Relaxed structures: Rb2TiCl4Br2

In Rb2TiCl4Br2, one Cl atom in 16 was replaced by S or Se. All runs used one cell of 36 atoms, in which the atoms and the lattice relaxed.

S substituting for Cl in Rb2TiCl4Br2 (I4/mmm), 1 in 16, spin-polarized, relaxed in HSE06:
{"group": "Imm2", "cell": {"a": 10.518, "b": 20.579, "c": 10.376}, "sites": [["Br", "4d", 0, 0.1226, 0.5015], ["Br", "4d", 0, 0.1282, 0.0059], ["Br", "4d", 0, 0.373, 0.9889], ["Br", "4d", 0, 0.3792, 0.5288], ["Cl", "2a", 0, 0, 0.2759], ["Cl", "2a", 0, 0, 0.7253], ["Cl", "2b", 0, 0.5, 0.267], ["Cl", "4c", 0.2219, 0, 0.4998], ["Cl", "4c", 0.2242, 0.5, 0.481], ["Cl", "4d", 0, 0.2462, 0.7743], ["Cl", "4d", 0, 0.2551, 0.2239], ["Cl", "8e", 0.2223, 0.2503, 0.9995], ["Rb", "8e", 0.2394, 0.1261, 0.2528], ["Rb", "8e", 0.2468, 0.3778, 0.2503], ["S", "2b", 0, 0.5, 0.7189], ["Ti", "2a", 0, 0, 0.5015], ["Ti", "2b", 0, 0.5, 0.4985], ["Ti", "4d", 0, 0.2507, 0.9972]]}

S substituting for Cl in Rb2TiCl4Br2 (I4/mmm), 1 in 16, spin-polarized, relaxed in PBEsol:
{"group": "Imm2", "cell": {"a": 10.287, "b": 19.857, "c": 10.076}, "sites": [["Br", "4d", 0, 0.1252, 0.0053], ["Br", "4d", 0, 0.1264, 0.5014], ["Br", "4d", 0, 0.3747, 0.5291], ["Br", "4d", 0, 0.3778, 0.985], ["Cl", "2a", 0, 0, 0.2698], ["Cl", "2a", 0, 0, 0.7321], ["Cl", "2b", 0, 0.5, 0.2656], ["Cl", "4c", 0.2269, 0, 0.4999], ["Cl", "4c", 0.2293, 0.5, 0.4854], ["Cl", "4d", 0, 0.2461, 0.7669], ["Cl", "4d", 0, 0.2569, 0.2289], ["Cl", "8e", 0.2272, 0.251, 0.9988], ["Rb", "8e", 0.2391, 0.125, 0.2516], ["Rb", "8e", 0.2461, 0.3778, 0.2504], ["S", "2b", 0, 0.5, 0.7287], ["Ti", "2a", 0, 0, 0.5021], ["Ti", "2b", 0, 0.5, 0.504], ["Ti", "4d", 0, 0.2515, 0.9954]]}

S substituting for Cl in Rb2TiCl4Br2 (I4/mmm), 1 in 16, spin-polarized, relaxed in r2SCAN:
{"group": "Imm2", "cell": {"a": 10.366, "b": 20.214, "c": 10.207}, "sites": [["Br", "4d", 0, 0.1251, 0.5018], ["Br", "4d", 0, 0.1259, 0.0038], ["Br", "4d", 0, 0.3757, 0.9893], ["Br", "4d", 0, 0.3762, 0.5251], ["Cl", "2a", 0, 0, 0.2714], ["Cl", "2a", 0, 0, 0.7305], ["Cl", "2b", 0, 0.5, 0.2646], ["Cl", "4c", 0.2263, 0, 0.5002], ["Cl", "4c", 0.2289, 0.5, 0.4843], ["Cl", "4d", 0, 0.247, 0.7693], ["Cl", "4d", 0, 0.2548, 0.2285], ["Cl", "8e", 0.2269, 0.2505, 0.9994], ["Rb", "8e", 0.2401, 0.1257, 0.252], ["Rb", "8e", 0.2467, 0.3773, 0.2503], ["S", "2b", 0, 0.5, 0.7255], ["Ti", "2a", 0, 0, 0.5021], ["Ti", "2b", 0, 0.5, 0.5004], ["Ti", "4d", 0, 0.2508, 0.9968]]}

Se substituting for Cl in Rb2TiCl4Br2 (I4/mmm), 1 in 16, spin-polarized, relaxed in HSE06:
{"group": "Imm2", "cell": {"a": 10.525, "b": 20.642, "c": 10.383}, "sites": [["Br", "4d", 0, 0.1224, 0.5021], ["Br", "4d", 0, 0.1283, 0.005], ["Br", "4d", 0, 0.3723, 0.9901], ["Br", "4d", 0, 0.3794, 0.525], ["Cl", "2a", 0, 0, 0.2767], ["Cl", "2a", 0, 0, 0.7259], ["Cl", "2b", 0, 0.5, 0.2657], ["Cl", "4c", 0.2215, 0, 0.5011], ["Cl", "4c", 0.2239, 0.5, 0.4797], ["Cl", "4d", 0, 0.2465, 0.7742], ["Cl", "4d", 0, 0.2543, 0.2235], ["Cl", "8e", 0.2222, 0.25, 0.9992], ["Rb", "8e", 0.2381, 0.1274, 0.2524], ["Rb", "8e", 0.2472, 0.378, 0.2503], ["Se", "2b", 0, 0.5, 0.7309], ["Ti", "2a", 0, 0, 0.5021], ["Ti", "2b", 0, 0.5, 0.4959], ["Ti", "4d", 0, 0.2504, 0.997]]}

Se substituting for Cl in Rb2TiCl4Br2 (I4/mmm), 1 in 16, spin-polarized, relaxed in PBEsol:
{"group": "Imm2", "cell": {"a": 10.298, "b": 19.939, "c": 10.067}, "sites": [["Br", "4d", 0, 0.1253, 0.0038], ["Br", "4d", 0, 0.126, 0.5021], ["Br", "4d", 0, 0.3751, 0.5267], ["Br", "4d", 0, 0.3771, 0.9856], ["Cl", "2a", 0, 0, 0.2702], ["Cl", "2a", 0, 0, 0.733], ["Cl", "2b", 0, 0.5, 0.2652], ["Cl", "4c", 0.2264, 0, 0.5012], ["Cl", "4c", 0.2289, 0.5, 0.4855], ["Cl", "4d", 0, 0.2464, 0.7657], ["Cl", "4d", 0, 0.2562, 0.228], ["Cl", "8e", 0.227, 0.2508, 0.9978], ["Rb", "8e", 0.2372, 0.1264, 0.2508], ["Rb", "8e", 0.2458, 0.378, 0.2505], ["Se", "2b", 0, 0.5, 0.7433], ["Ti", "2a", 0, 0, 0.5027], ["Ti", "2b", 0, 0.5, 0.5033], ["Ti", "4d", 0, 0.2511, 0.9942]]}

Se substituting for Cl in Rb2TiCl4Br2 (I4/mmm), 1 in 16, spin-polarized, relaxed in r2SCAN:
{"group": "Imm2", "cell": {"a": 10.372, "b": 20.285, "c": 10.212}, "sites": [["Br", "4d", 0, 0.1248, 0.5024], ["Br", "4d", 0, 0.1259, 0.0027], ["Br", "4d", 0, 0.3749, 0.9902], ["Br", "4d", 0, 0.3765, 0.5221], ["Cl", "2a", 0, 0, 0.2721], ["Cl", "2a", 0, 0, 0.7312], ["Cl", "2b", 0, 0.5, 0.2633], ["Cl", "4c", 0.2259, 0, 0.5016], ["Cl", "4c", 0.2286, 0.5, 0.4833], ["Cl", "4d", 0, 0.2472, 0.7687], ["Cl", "4d", 0, 0.2541, 0.2279], ["Cl", "8e", 0.2267, 0.2501, 0.9989], ["Rb", "8e", 0.2385, 0.1268, 0.2515], ["Rb", "8e", 0.2467, 0.3773, 0.2506], ["Se", "2b", 0, 0.5, 0.738], ["Ti", "2a", 0, 0, 0.5028], ["Ti", "2b", 0, 0.5, 0.4985], ["Ti", "4d", 0, 0.2504, 0.9962]]}
